Relaxed crystal structures

CuAl5O8 (P4332), relaxed in r2SCAN:
{"group": "P4_332", "cell": {"a": 8.013}, "sites": [["Cu", "4b", 0.625, 0.625, 0.625], ["Al", "12d", 0.125, 0.3717, 0.8783], ["Al", "8c", 0.9958, 0.9958, 0.9958], ["O", "8c", 0.3865, 0.3865, 0.3865], ["O", "24e", 0.1089, 0.1467, 0.3849]]}

Hf5CO8 (P-3m1), relaxed in r2SCAN:
{"group": "P-3m1", "cell": {"a": 3.495, "c": 14.711}, "sites": [["C", "1a", 0, 0, 0], ["Hf", "2d", "1/3", "2/3", 0.0916], ["Hf", "2d", "2/3", "1/3", 0.2957], ["Hf", "1b", 0, 0, 0.5], ["O", "2d", "2/3", "1/3", 0.1437], ["O", "2d", "1/3", "2/3", 0.2431], ["O", "2c", 0, 0, 0.3481], ["O", "2d", "2/3", "1/3", 0.4476]]}
